Relaxed structures from a DFT study of these cases:
- P in place of one Al atom in the top plane of the Al-terminated θ-CuAl2(001) surface
- P in place of one Al atom 2.3 Å below the Al-terminated θ-CuAl2(001) surface
- P in place of one Al atom 4.7 Å below the Al-terminated θ-CuAl2(001) surface

They can include metastable forms, forms that only their symmetry keeps from distorting, and reference structures, such as a clean host or a free molecule. Many lattices were held, and may come from another functional. Learned potentials proposed many of the starting structures, and made any amorphous part.

A slab (47 Al, 20 Cu and 1 P atoms), relaxed in rev-vdW-DF2 with the first 24 atoms held:
68
Lattice="8.5418 0 0 0 8.5418 0 0 0 25.7" pbc="T T F"
Al 2.135 0.783 5.5
Al 5.054 2.135 5.5
Al 7.758 2.135 5.5
Al 2.135 3.488 5.5
Al 6.406 5.054 5.5
Al 0.783 6.406 5.5
Al 3.488 6.406 5.5
Al 6.406 7.758 5.5
Cu 0 0 6.717
Cu 4.271 0 6.717
Cu 0 4.271 6.717
Cu 4.271 4.271 6.717
Al 6.406 0.783 7.934
Al 0.783 2.135 7.934
Al 3.488 2.135 7.934
Al 6.406 3.488 7.934
Al 2.135 5.054 7.934
Al 5.054 6.406 7.934
Al 7.758 6.406 7.934
Al 2.135 7.758 7.934
Cu 0 0 9.15
Cu 4.271 0 9.15
Cu 0 4.271 9.15
Cu 4.271 4.271 9.15
Al 6.404 7.764 10.34
Al 2.146 0.781 10.365
Al 5.037 2.129 10.36
Al 7.77 2.136 10.356
Al 2.131 3.498 10.358
Al 6.408 5.047 10.35
Al 0.779 6.402 10.357
Al 3.493 6.406 10.352
Cu 0.002 4.273 11.556
Cu 4.27 4.265 11.555
Cu 0.016 8.541 11.556
Cu 4.272 8.538 11.581
Al 6.412 0.785 12.742
Al 5.053 6.396 12.75
Al 0.793 2.147 12.752
Al 3.501 2.114 12.777
Al 6.409 3.485 12.752
Al 2.133 5.047 12.768
Al 7.755 6.405 12.759
Al 2.15 7.748 12.78
Cu 0.021 0 13.966
Cu 4.252 4.237 13.973
Cu 8.525 4.273 13.984
Cu 4.269 8.501 14.03
Al 7.768 2.122 15.134
Al 2.094 3.45 15.125
Al 6.362 5.05 15.085
Al 6.416 7.784 15.097
Al 2.143 0.736 15.214
Al 5.066 2.079 15.168
Al 0.757 6.382 15.183
Al 3.521 6.363 15.221
Cu 4.268 4.217 16.421
Cu 8.457 4.319 16.504
Cu 0.02 8.481 16.453
Cu 4.302 8.514 16.531
Al 7.211 6.41 17.286
Al 3.338 2.171 17.431
Al 6.37 3.307 17.403
Al 0.693 2.147 17.501
Al 2.128 4.97 17.482
Al 2.163 7.584 17.477
Al 6.577 0.719 17.717
P 5.307 7.407 18.384

A slab (47 Al, 20 Cu and 1 P atoms), relaxed in rev-vdW-DF2 with the first 24 atoms held:
68
Lattice="8.5418 0 0 0 8.5418 0 0 0 25.7" pbc="T T F"
Al 2.135 0.783 5.5
Al 5.054 2.135 5.5
Al 7.758 2.135 5.5
Al 2.135 3.488 5.5
Al 6.406 5.054 5.5
Al 0.783 6.406 5.5
Al 3.488 6.406 5.5
Al 6.406 7.758 5.5
Cu 0 0 6.717
Cu 4.271 0 6.717
Cu 0 4.271 6.717
Cu 4.271 4.271 6.717
Al 6.406 0.783 7.934
Al 0.783 2.135 7.934
Al 3.488 2.135 7.934
Al 6.406 3.488 7.934
Al 2.135 5.054 7.934
Al 5.054 6.406 7.934
Al 7.758 6.406 7.934
Al 2.135 7.758 7.934
Cu 0 0 9.15
Cu 4.271 0 9.15
Cu 0 4.271 9.15
Cu 4.271 4.271 9.15
Al 3.487 6.406 10.348
Al 2.122 0.771 10.371
Al 5.026 2.134 10.381
Al 7.759 2.134 10.359
Al 2.123 3.497 10.369
Al 6.399 5.045 10.36
Al 0.764 6.406 10.378
Al 6.399 7.768 10.361
Cu 8.527 0.008 11.56
Cu 4.247 4.274 11.575
Cu 8.528 4.259 11.558
Cu 4.247 8.536 11.576
Al 6.387 0.781 12.735
Al 6.386 3.484 12.729
Al 7.749 6.404 12.738
Al 0.771 2.131 12.761
Al 3.467 2.134 12.772
Al 2.106 5.054 12.754
Al 5.047 6.404 12.77
Al 2.105 7.753 12.756
Cu 8.528 0.002 13.993
Cu 4.23 4.279 14.002
Cu 8.526 4.259 13.989
Cu 4.228 8.525 14.005
Al 6.364 5.046 15.077
Al 6.362 7.758 15.079
Al 2.092 0.766 15.2
Al 5.008 2.129 15.172
Al 7.715 2.129 15.15
Al 2.093 3.495 15.187
Al 0.751 6.399 15.186
Al 3.499 6.4 15.24
Cu 4.23 4.287 16.524
Cu 8.441 4.317 16.499
Cu 4.223 8.519 16.527
Cu 8.447 8.485 16.505
Al 7.233 6.402 17.301
Al 6.364 0.832 17.446
Al 6.364 3.42 17.443
Al 0.742 2.134 17.457
Al 3.383 2.136 17.479
Al 2.044 5.061 17.51
Al 2.045 7.69 17.497
P 4.71 6.405 17.562

A slab (47 Al, 20 Cu and 1 P atoms), relaxed in rev-vdW-DF2 with the first 24 atoms held:
68
Lattice="8.5418 0 0 0 8.5418 0 0 0 25.7" pbc="T T F"
Al 2.135 0.783 5.5
Al 5.054 2.135 5.5
Al 7.758 2.135 5.5
Al 2.135 3.488 5.5
Al 6.406 5.054 5.5
Al 0.783 6.406 5.5
Al 3.488 6.406 5.5
Al 6.406 7.758 5.5
Cu 0 0 6.717
Cu 4.271 0 6.717
Cu 0 4.271 6.717
Cu 4.271 4.271 6.717
Al 6.406 0.783 7.934
Al 0.783 2.135 7.934
Al 3.488 2.135 7.934
Al 6.406 3.488 7.934
Al 2.135 5.054 7.934
Al 5.054 6.406 7.934
Al 7.758 6.406 7.934
Al 2.135 7.758 7.934
Cu 0 0 9.15
Cu 4.271 0 9.15
Cu 0 4.271 9.15
Cu 4.271 4.271 9.15
Al 2.127 0.776 10.363
Al 5.054 2.135 10.374
Al 7.763 2.135 10.381
Al 2.127 3.497 10.363
Al 6.401 5.042 10.369
Al 0.772 6.406 10.362
Al 3.481 6.406 10.357
Al 6.401 7.769 10.369
Cu 4.267 0.009 11.561
Cu 4.267 4.261 11.562
Cu 8.526 4.278 11.587
Cu 8.527 8.534 11.586
Al 3.46 2.135 12.747
Al 2.125 5.059 12.701
Al 7.695 6.406 12.733
Al 2.125 7.751 12.698
Al 6.383 0.775 12.771
Al 0.754 2.135 12.764
Al 6.382 3.495 12.773
Al 4.972 6.405 12.761
Cu 4.203 4.281 14.001
Cu 8.524 4.314 14.026
Cu 4.204 8.529 13.998
Cu 8.525 8.498 14.023
Al 2.11 0.796 15.172
Al 4.961 2.133 15.164
Al 7.666 2.135 15.164
Al 2.109 3.472 15.175
Al 6.323 5.053 15.163
Al 3.298 6.405 15.157
Al 6.322 7.756 15.159
P 0.756 6.408 15.29
Cu 8.47 0.045 16.497
Cu 8.47 4.221 16.502
Cu 4.157 4.335 16.513
Cu 4.158 8.474 16.509
Al 6.286 0.81 17.448
Al 0.861 2.133 17.432
Al 6.284 3.444 17.444
Al 5.179 6.405 17.433
Al 3.49 2.133 17.515
Al 7.883 6.405 17.52
Al 2.028 5.038 17.583
Al 2.029 7.788 17.587

A slab (47 Al, 20 Cu and 1 P atoms), relaxed in rev-vdW-DF2 with the first 24 atoms held:
68
Lattice="8.5418 0 0 0 8.5418 0 0 0 25.7" pbc="T T F"
Al 2.135 0.783 5.5
Al 5.054 2.135 5.5
Al 7.758 2.135 5.5
Al 2.135 3.488 5.5
Al 6.406 5.054 5.5
Al 0.783 6.406 5.5
Al 3.488 6.406 5.5
Al 6.406 7.758 5.5
Cu 0 0 6.717
Cu 4.271 0 6.717
Cu 0 4.271 6.717
Cu 4.271 4.271 6.717
Al 6.406 0.783 7.934
Al 0.783 2.135 7.934
Al 3.488 2.135 7.934
Al 6.406 3.488 7.934
Al 2.135 5.054 7.934
Al 5.054 6.406 7.934
Al 7.758 6.406 7.934
Al 2.135 7.758 7.934
Cu 0 0 9.15
Cu 4.271 0 9.15
Cu 0 4.271 9.15
Cu 4.271 4.271 9.15
Al 6.407 5.038 10.309
Al 6.407 7.775 10.309
Al 2.146 0.775 10.382
Al 5.055 2.135 10.371
Al 7.779 2.135 10.367
Al 2.146 3.497 10.38
Al 0.784 6.406 10.376
Al 3.528 6.406 10.38
Cu -0.001 4.291 11.579
Cu 4.318 4.288 11.572
Cu -0.001 8.52 11.579
Cu 4.318 8.522 11.572
Al 6.413 0.797 12.771
Al 0.818 2.133 12.756
Al 3.537 2.134 12.764
Al 6.413 3.47 12.768
Al 2.193 5.041 12.766
Al 5.234 6.405 12.761
P 7.762 6.404 12.756
Al 2.193 7.768 12.766
Cu 0.003 4.285 13.987
Cu 4.321 4.291 14.003
Cu 0.004 8.522 13.988
Cu 4.321 8.516 14.005
Al 2.158 0.774 15.171
Al 5.06 2.132 15.193
Al 7.761 2.132 15.174
Al 2.158 3.487 15.168
Al 6.409 5.046 15.238
Al 0.803 6.403 15.155
Al 3.529 6.403 15.187
Al 6.409 7.762 15.241
Cu 4.282 0 16.517
Cu 0.019 4.281 16.476
Cu 4.283 4.263 16.514
Cu 0.019 8.525 16.478
Al 0.823 2.133 17.425
Al 6.431 0.822 17.471
Al 3.437 2.132 17.461
Al 6.431 3.445 17.47
Al 2.15 5.085 17.458
Al 5.09 6.402 17.508
Al 7.731 6.402 17.463
Al 2.149 7.713 17.459

A slab (47 Al, 20 Cu and 1 P atoms), relaxed in rev-vdW-DF2 with the first 24 atoms held:
68
Lattice="8.5418 0 0 0 8.5418 0 0 0 25.7" pbc="T T F"
Al 2.135 0.783 5.5
Al 5.054 2.135 5.5
Al 7.758 2.135 5.5
Al 2.135 3.488 5.5
Al 6.406 5.054 5.5
Al 0.783 6.406 5.5
Al 3.488 6.406 5.5
Al 6.406 7.758 5.5
Cu 0 0 6.717
Cu 4.271 0 6.717
Cu 0 4.271 6.717
Cu 4.271 4.271 6.717
Al 6.406 0.783 7.934
Al 0.783 2.135 7.934
Al 3.488 2.135 7.934
Al 6.406 3.488 7.934
Al 2.135 5.054 7.934
Al 5.054 6.406 7.934
Al 7.758 6.406 7.934
Al 2.135 7.758 7.934
Cu 0 0 9.15
Cu 4.271 0 9.15
Cu 0 4.271 9.15
Cu 4.271 4.271 9.15
Al 6.377 4.98 10.278
Al 0.847 6.406 10.31
Al 6.377 7.832 10.277
Al 2.121 0.773 10.404
Al 5.023 2.135 10.403
Al 7.739 2.135 10.372
Al 2.12 3.497 10.402
Al 3.525 6.406 10.413
Cu 4.266 4.28 11.597
Cu 8.5 4.29 11.599
Cu 4.266 8.531 11.596
Cu 8.5 8.521 11.598
P 7.393 6.406 12.062
Al 6.377 0.787 12.829
Al 0.751 2.134 12.801
Al 3.474 2.134 12.775
Al 6.377 3.479 12.826
Al 2.113 5.035 12.818
Al 2.113 7.774 12.815
Al 5.047 6.404 12.866
Cu 8.526 0.021 14.035
Cu 8.527 4.242 14.037
Cu 4.258 4.283 14.042
Cu 4.259 8.525 14.041
Al 0.733 6.403 15.143
Al 2.127 0.776 15.227
Al 5.033 2.133 15.219
Al 7.738 2.131 15.23
Al 2.126 3.479 15.226
Al 6.4 5.057 15.244
Al 6.4 7.747 15.244
Al 3.476 6.403 15.263
Cu 4.258 4.274 16.549
Cu 8.525 4.265 16.526
Cu 4.261 8.531 16.549
Cu 8.526 8.54 16.525
Al 6.389 0.807 17.511
Al 0.822 2.131 17.475
Al 3.439 2.131 17.513
Al 6.387 3.456 17.511
Al 2.101 5.098 17.486
Al 5.136 6.401 17.518
Al 7.76 6.404 17.534
Al 2.104 7.713 17.491
